Relaxed crystal structures

PtO2 (P-3m1), relaxed in optB86b-vdW:
{"group": "P-3m1", "cell": {"a": 3.144, "c": 4.115}, "sites": [["Pt", "1a", 0, 0, 0], ["O", "2d", "1/3", "2/3", 0.2281]]}

Pt17WO36 (P-3m1), relaxed in optB86b-vdW:
{"group": "P-3m1", "cell": {"a": 9.446, "c": 8.27}, "sites": [["Pt", "1a", 0, 0, 0], ["Pt", "2d", "1/3", "2/3", 0.0005], ["Pt", "2d", "1/3", "2/3", 0.5019], ["Pt", "6g", 0.3335, 0, 0], ["Pt", "6h", 0.3343, 0, 0.5], ["W", "1b", 0, 0, 0.5], ["O", "6i", 0.1093, 0.8907, 0.6124], ["O", "6i", 0.1111, 0.8889, 0.1132], ["O", "6i", 0.2224, 0.7776, 0.887], ["O", "6i", 0.2232, 0.7768, 0.3871], ["O", "6i", 0.4446, 0.5554, 0.1133], ["O", "6i", 0.4449, 0.5551, 0.6148]]}

BePt17O36 (P-3m1), relaxed in optB86b-vdW:
{"group": "P-3m1", "cell": {"a": 9.356, "c": 8.29}, "sites": [["Be", "1a", 0, 0, 0], ["Pt", "1b", 0, 0, 0.5], ["Pt", "2d", "1/3", "2/3", 0.005], ["Pt", "2d", "1/3", "2/3", 0.4994], ["Pt", "6g", 0.3274, 0, 0], ["Pt", "6h", 0.3332, 0, 0.5], ["O", "6i", 0.1065, 0.8935, 0.8906], ["O", "6i", 0.1111, 0.8889, 0.3853], ["O", "6i", 0.2203, 0.7797, 0.1163], ["O", "6i", 0.2224, 0.7776, 0.6145], ["O", "6i", 0.4437, 0.5563, 0.8911], ["O", "6i", 0.4446, 0.5554, 0.3847]]}

YPt17O36 (P-3m1), relaxed in optB86b-vdW:
{"group": "P-3m1", "cell": {"a": 9.462, "c": 8.295}, "sites": [["Y", "1a", 0, 0, 0], ["Pt", "1b", 0, 0, 0.5], ["Pt", "2d", "1/3", "2/3", 0.0005], ["Pt", "2d", "1/3", "2/3", 0.4956], ["Pt", "6g", 0.3354, 0, 0], ["Pt", "6h", 0.3335, 0, 0.5], ["O", "6i", 0.1109, 0.8891, 0.3868], ["O", "6i", 0.122, 0.878, 0.8787], ["O", "6i", 0.2227, 0.7773, 0.1143], ["O", "6i", 0.2232, 0.7768, 0.6094], ["O", "6i", 0.443, 0.557, 0.8868], ["O", "6i", 0.4455, 0.5545, 0.3855]]}

Pt17GeO36 (P-3m1), relaxed in optB86b-vdW:
{"group": "P-3m1", "cell": {"a": 9.385, "c": 8.309}, "sites": [["Pt", "1a", 0, 0, 0], ["Pt", "2d", "1/3", "2/3", 0.0003], ["Pt", "2d", "1/3", "2/3", 0.4997], ["Pt", "6g", 0.3334, 0, 0], ["Pt", "6h", 0.3308, 0, 0.5], ["Ge", "1b", 0, 0, 0.5], ["O", "6i", 0.1077, 0.8923, 0.613], ["O", "6i", 0.1112, 0.8888, 0.114], ["O", "6i", 0.2216, 0.7784, 0.3862], ["O", "6i", 0.2223, 0.7777, 0.8859], ["O", "6i", 0.4445, 0.5555, 0.1143], ["O", "6i", 0.4452, 0.5548, 0.6127]]}

Pt17SiO36 (P-3m1), relaxed in optB86b-vdW:
{"group": "P-3m1", "cell": {"a": 9.343, "c": 8.343}, "sites": [["Pt", "1a", 0, 0, 0], ["Pt", "2d", "1/3", "2/3", 0.0009], ["Pt", "2d", "1/3", "2/3", 0.5006], ["Pt", "6g", 0.3333, 0, 0], ["Pt", "6h", 0.3282, 0, 0.5], ["Si", "1b", 0, 0, 0.5], ["O", "6i", 0.1006, 0.8994, 0.39], ["O", "6i", 0.1112, 0.8888, 0.8857], ["O", "6i", 0.2211, 0.7789, 0.6137], ["O", "6i", 0.222, 0.778, 0.1156], ["O", "6i", 0.4442, 0.5558, 0.8856], ["O", "6i", 0.4461, 0.5539, 0.3881]]}

Pt17BO36 (P-3m1), relaxed in optB86b-vdW:
{"group": "P-3m1", "cell": {"a": 9.307, "c": 8.34}, "sites": [["Pt", "1a", 0, 0, 0], ["Pt", "2d", "1/3", "2/3", 0.0012], ["Pt", "2d", "1/3", "2/3", 0.504], ["Pt", "6g", 0.3332, 0, 0], ["Pt", "6h", 0.3247, 0, 0.5], ["B", "1b", 0, 0, 0.5], ["O", "6i", 0.098, 0.902, 0.3925], ["O", "6i", 0.1112, 0.8888, 0.885], ["O", "6i", 0.2199, 0.7801, 0.6154], ["O", "6i", 0.222, 0.778, 0.1163], ["O", "6i", 0.4442, 0.5558, 0.885], ["O", "6i", 0.4453, 0.5547, 0.3902]]}

Pt17MoO36 (P-3m1), relaxed in optB86b-vdW:
{"group": "P-3m1", "cell": {"a": 9.434, "c": 8.286}, "sites": [["Pt", "1a", 0, 0, 0], ["Pt", "2d", "1/3", "2/3", 0.0008], ["Pt", "2d", "1/3", "2/3", 0.5013], ["Pt", "6g", 0.3334, 0, 0], ["Pt", "6h", 0.3339, 0, 0.5], ["Mo", "1b", 0, 0, 0.5], ["O", "6i", 0.1111, 0.8889, 0.1134], ["O", "6i", 0.111, 0.889, 0.6122], ["O", "6i", 0.2224, 0.7776, 0.8872], ["O", "6i", 0.2227, 0.7773, 0.387], ["O", "6i", 0.4446, 0.5554, 0.1136], ["O", "6i", 0.4446, 0.5554, 0.6146]]}
